Relaxed structures from a DFT study of one Ni atom on free-standing pristine monolayer 1T-PtSe2

They can include metastable forms and reference structures, such as a clean host or a free molecule. Learned potentials proposed many of the starting structures, and made any amorphous part.

A slab (NiPt16Se32, net moment 2 μB), relaxed in r2SCAN+rVV10:
49
Lattice="14.737 0 0 -7.3685 12.7626 0 0 0 17" pbc="T T F"
Se 0.992 2.702 6.635
Se 11.899 2.702 6.635
Se 6.446 12.148 6.635
Se 4.603 2.657 6.717
Se 8.288 2.657 6.717
Se -0.923 5.838 6.732
Se 2.758 5.852 6.717
Se 6.446 5.851 6.709
Se 10.133 5.852 6.717
Se -2.764 9.042 6.724
Se 0.917 9.042 6.725
Se 4.601 9.043 6.717
Se 8.29 9.043 6.718
Se -4.618 12.238 6.732
Se -0.923 12.23 6.724
Se 2.772 12.238 6.732
Pt -0.923 1.596 7.796
Pt 2.761 1.611 8.047
Pt 6.446 1.601 8.038
Pt 10.13 1.611 8.047
Pt 0.932 4.779 8.047
Pt 4.605 4.788 8.033
Pt 8.286 4.788 8.033
Pt 11.959 4.779 8.047
Pt 2.766 7.975 8.039
Pt 6.445 7.976 8.034
Pt 10.125 7.975 8.039
Pt 4.616 11.161 8.047
Pt 8.274 11.161 8.048
Pt -0.923 7.974 8.052
Pt -2.768 11.17 8.052
Pt 0.922 11.17 8.052
Se 4.604 0.536 9.379
Se 8.287 0.536 9.379
Se 0.855 0.57 9.357
Se 12.036 0.57 9.356
Se -0.923 3.647 9.355
Se 2.767 3.726 9.376
Se 6.445 3.727 9.363
Se 10.124 3.726 9.377
Se -2.768 6.912 9.379
Se 0.922 6.913 9.379
Se 4.607 6.912 9.364
Se 8.284 6.912 9.364
Se -4.609 10.103 9.379
Se -0.923 10.105 9.374
Se 2.764 10.103 9.379
Se 6.445 10.099 9.377
Ni 13.814 1.594 10.365

A slab (NiPt16Se32), relaxed in r2SCAN+rVV10:
49
Lattice="14.737 0 0 -7.3685 12.7626 0 0 0 17" pbc="T T F"
Se 0.901 2.657 7.119
Se 4.595 2.655 7.052
Se 8.297 2.654 7.053
Se 11.989 2.657 7.12
Se -0.923 5.853 7.096
Se 2.758 5.853 7.062
Se 6.445 5.86 7.053
Se 10.133 5.853 7.063
Se -2.763 9.04 7.096
Se 0.917 9.04 7.096
Se 4.597 9.058 7.119
Se 8.294 9.058 7.12
Se -4.619 12.218 7.119
Se -0.923 12.228 7.062
Se 2.773 12.218 7.12
Se 6.445 12.232 7.291
Pt 2.772 1.603 8.411
Pt 6.445 1.601 8.371
Pt 10.118 1.603 8.412
Pt -2.765 4.796 8.42
Pt 0.919 4.796 8.42
Pt 4.607 4.785 8.371
Pt 8.284 4.785 8.371
Pt -4.599 7.973 8.42
Pt -0.923 7.978 8.423
Pt 2.753 7.973 8.42
Pt 6.445 7.965 8.411
Pt -2.757 11.164 8.42
Pt 0.911 11.164 8.42
Pt -0.923 1.672 8.51
Pt -6.384 11.131 8.51
Pt 4.537 11.13 8.51
Se 4.622 0.542 9.725
Se 8.268 0.541 9.726
Se 2.778 3.735 9.725
Se 6.445 3.723 9.702
Se 10.113 3.736 9.726
Se -2.766 6.914 9.747
Se 0.92 6.914 9.746
Se 4.601 6.893 9.725
Se 8.289 6.893 9.725
Se -0.923 10.106 9.747
Se -0.923 3.808 9.797
Se -4.534 10.063 9.797
Se 2.688 10.062 9.797
Se 1.026 0.595 9.946
Se 11.865 0.594 9.948
Se 6.444 9.981 9.946
Ni 6.445 12.232 9.894

A slab (NiPt16Se32), relaxed in r2SCAN+rVV10:
49
Lattice="14.737 0 0 -7.3685 12.7626 0 0 0 17" pbc="T T F"
Se 0.809 2.68 6.635
Se 4.638 2.68 6.635
Se -4.645 12.126 6.636
Se 8.25 2.635 6.717
Se 11.933 2.635 6.716
Se -0.957 5.83 6.718
Se 2.724 5.817 6.732
Se 6.405 5.83 6.718
Se 10.092 5.829 6.708
Se -2.8 9.022 6.718
Se 0.883 9.02 6.725
Se 4.564 9.021 6.725
Se 8.247 9.021 6.718
Se -0.971 12.216 6.732
Se 2.724 12.208 6.725
Se 6.419 12.216 6.732
Pt 2.723 1.575 7.797
Pt 6.407 1.59 8.047
Pt 10.092 1.58 8.039
Pt 13.776 1.59 8.047
Pt 0.869 4.758 8.048
Pt 4.578 4.758 8.047
Pt 8.252 4.766 8.034
Pt 11.932 4.766 8.033
Pt -0.965 7.954 8.039
Pt 6.412 7.953 8.039
Pt 10.092 7.954 8.033
Pt -2.816 11.14 8.048
Pt 8.263 11.139 8.048
Pt 2.723 7.953 8.052
Pt 0.878 11.148 8.052
Pt 4.569 11.148 8.053
Se 0.946 0.549 9.356
Se 4.502 0.548 9.358
Se 8.25 0.514 9.379
Se 11.934 0.515 9.379
Se 2.723 3.627 9.355
Se -0.966 3.705 9.377
Se 6.413 3.705 9.376
Se 10.092 3.706 9.363
Se -2.806 6.89 9.363
Se 0.878 6.891 9.38
Se 4.568 6.891 9.38
Se 8.254 6.89 9.364
Se -4.645 10.077 9.378
Se -0.963 10.081 9.38
Se 2.723 10.083 9.375
Se 6.41 10.081 9.38
Ni 2.725 1.573 10.365

A slab (NiPt16Se32, net moment 2 μB), relaxed in r2SCAN+rVV10:
49
Lattice="14.737 0 0 -7.3685 12.7626 0 0 0 17" pbc="T T F"
Se 4.595 2.656 7.048
Se 8.297 2.655 7.049
Se 0.899 2.657 7.119
Se 11.992 2.657 7.12
Se -0.923 5.853 7.095
Se 2.756 5.853 7.06
Se 6.446 5.865 7.051
Se 10.135 5.854 7.061
Se -2.763 9.04 7.095
Se 0.917 9.039 7.094
Se 4.596 9.059 7.12
Se 8.294 9.059 7.121
Se -4.619 12.217 7.117
Se -0.923 12.228 7.059
Se 2.773 12.217 7.118
Se 6.445 12.231 7.297
Pt 2.772 1.603 8.408
Pt 6.446 1.601 8.366
Pt 10.119 1.603 8.409
Pt -2.765 4.796 8.42
Pt 0.919 4.796 8.419
Pt 4.607 4.785 8.366
Pt 8.284 4.786 8.367
Pt -4.599 7.973 8.42
Pt -0.923 7.978 8.422
Pt 2.752 7.973 8.419
Pt 6.445 7.966 8.411
Pt -2.757 11.164 8.418
Pt 0.91 11.164 8.418
Pt -0.923 1.672 8.513
Pt -6.381 11.131 8.512
Pt 4.535 11.13 8.512
Se 4.622 0.543 9.721
Se 8.268 0.542 9.722
Se 2.779 3.735 9.722
Se 6.445 3.724 9.697
Se 10.112 3.735 9.723
Se -2.765 6.914 9.747
Se 0.919 6.914 9.746
Se 4.601 6.893 9.724
Se 8.29 6.893 9.724
Se -0.923 10.106 9.745
Se -0.923 3.809 9.799
Se -4.531 10.062 9.798
Se 2.685 10.061 9.798
Se 1.029 0.592 9.943
Se 11.862 0.592 9.945
Ni 6.445 12.228 9.893
Se 6.444 9.978 9.952

A slab (NiPt16Se32), relaxed in r2SCAN+rVV10:
49
Lattice="14.737 0 0 -7.3685 12.7626 0 0 0 17" pbc="T T F"
Se 6.445 12.237 6.288
Se 0.903 2.656 8.033
Se 4.601 2.658 8.023
Se 8.291 2.658 8.024
Se 11.989 2.655 8.034
Se -0.923 5.851 8.033
Se 2.755 5.855 8.038
Se 6.446 5.854 8.024
Se 10.137 5.854 8.038
Se -2.765 9.041 8.032
Se 0.919 9.041 8.034
Se 4.598 9.058 8.033
Se 8.292 9.058 8.031
Se -4.619 12.22 8.031
Se -0.922 12.224 8.038
Se 2.774 12.22 8.034
Ni 6.444 12.232 8.364
Pt 2.76 1.596 9.348
Pt 10.132 1.595 9.348
Pt 6.445 7.98 9.347
Pt -0.923 1.625 9.381
Pt 6.446 1.596 9.351
Pt -2.764 4.786 9.364
Pt 0.918 4.786 9.363
Pt 4.604 4.787 9.351
Pt 8.288 4.787 9.352
Pt -4.608 7.98 9.363
Pt -0.923 7.978 9.355
Pt 2.761 7.98 9.364
Pt -6.424 11.154 9.378
Pt -2.767 11.168 9.362
Pt 0.921 11.168 9.365
Pt 4.577 11.154 9.382
Se 0.919 0.532 10.674
Se 4.6 0.536 10.678
Se 8.291 0.537 10.679
Se 11.973 0.532 10.676
Se 2.763 3.719 10.678
Se 6.446 3.724 10.675
Se 10.128 3.719 10.679
Se -0.923 3.763 10.712
Se -2.755 6.921 10.7
Se 0.907 6.921 10.7
Se 4.609 6.915 10.679
Se 8.283 6.915 10.678
Se -4.574 10.086 10.709
Se -0.924 10.092 10.7
Se 2.726 10.085 10.713
Se 6.446 10.106 10.675

A slab (NiPt16Se32, net moment 2 μB), relaxed in r2SCAN+rVV10:
49
Lattice="14.737 0 0 -7.3685 12.7626 0 0 0 17" pbc="T T F"
Se 6.001 12.518 6.876
Ni 0.753 0.293 7.246
Se 0.851 2.675 7.151
Se -4.521 12.092 7.234
Se 4.634 2.662 7.275
Se 8.256 2.666 7.336
Se 11.874 2.75 7.304
Se 2.763 5.861 7.314
Se 6.452 5.852 7.322
Se 4.617 9.032 7.293
Se 8.348 8.99 7.329
Se 2.696 12.249 7.306
Se -0.932 5.858 7.361
Se 10.136 5.858 7.363
Se -2.729 9.039 7.432
Se 0.927 9.045 7.365
Se -0.928 12.195 7.404
Pt 2.757 1.587 8.548
Pt 10.094 1.61 8.649
Pt 13.709 1.684 8.592
Pt 0.929 4.789 8.646
Pt 4.606 4.781 8.629
Pt 6.462 7.985 8.636
Pt 4.617 11.192 8.557
Pt 6.428 1.593 8.668
Pt 8.278 4.792 8.666
Pt 11.961 4.802 8.696
Pt -4.58 7.958 8.723
Pt -0.892 7.964 8.719
Pt 2.785 7.983 8.661
Pt -6.299 11.068 8.686
Pt 0.933 11.162 8.706
Pt -2.729 11.142 8.779
Se 0.881 0.53 9.841
Se 11.957 0.541 9.921
Se 2.765 3.675 9.915
Se 6.475 10.162 9.882
Se 8.275 0.539 10.009
Se 4.551 0.57 9.981
Se -0.908 3.729 10.003
Se 6.428 3.727 9.976
Se 10.112 3.725 10.002
Se 0.962 6.882 9.994
Se 4.622 6.909 9.969
Se 8.275 6.914 10
Se 2.848 10.122 9.969
Se -2.726 6.91 10.072
Se -4.53 10.015 10.124
Se -0.836 10.054 10.096

A slab (NiPt16Se32, net moment 2 μB), relaxed in r2SCAN+rVV10:
49
Lattice="14.737 0 0 -7.3685 12.7626 0 0 0 17" pbc="T T F"
Se 6.468 11.708 6.877
Ni 0.628 0.509 7.243
Se 0.839 2.805 7.236
Se -4.63 12.164 7.154
Se 4.62 2.684 7.277
Se 8.291 2.664 7.324
Se 11.957 2.736 7.33
Se 6.434 5.82 7.337
Se 8.315 8.913 7.306
Se 4.584 8.976 7.307
Se -0.914 12.227 7.316
Se 2.757 12.247 7.295
Se -0.908 5.882 7.433
Se 2.726 5.864 7.406
Se 10.138 5.852 7.364
Se -2.764 9.029 7.362
Se 0.925 9.045 7.367
Pt 2.751 1.597 8.55
Pt 6.441 1.601 8.631
Pt 10.143 1.606 8.638
Pt 8.31 11.035 8.595
Pt -2.759 11.175 8.647
Pt 4.629 11.168 8.559
Pt -0.935 1.773 8.686
Pt -2.769 4.819 8.723
Pt 4.591 4.773 8.669
Pt 8.286 4.776 8.667
Pt 6.439 7.94 8.65
Pt -0.921 8.011 8.72
Pt 2.762 7.991 8.708
Pt 10.136 7.961 8.697
Pt 0.934 11.185 8.663
Pt 0.913 4.831 8.781
Se 0.898 0.501 9.843
Se 12.035 0.528 9.883
Se 4.563 0.559 9.917
Se 6.443 10.088 9.923
Se 8.292 0.552 9.971
Se 2.767 3.66 9.983
Se 6.439 3.707 9.978
Se 10.123 3.712 10.001
Se 4.602 6.9 10.01
Se 8.279 6.898 10.003
Se -4.596 10.114 10.004
Se -0.93 10.156 9.996
Se 2.819 10.171 9.971
Se -0.964 3.831 10.123
Se -2.751 6.949 10.072
Se 0.918 7.015 10.098
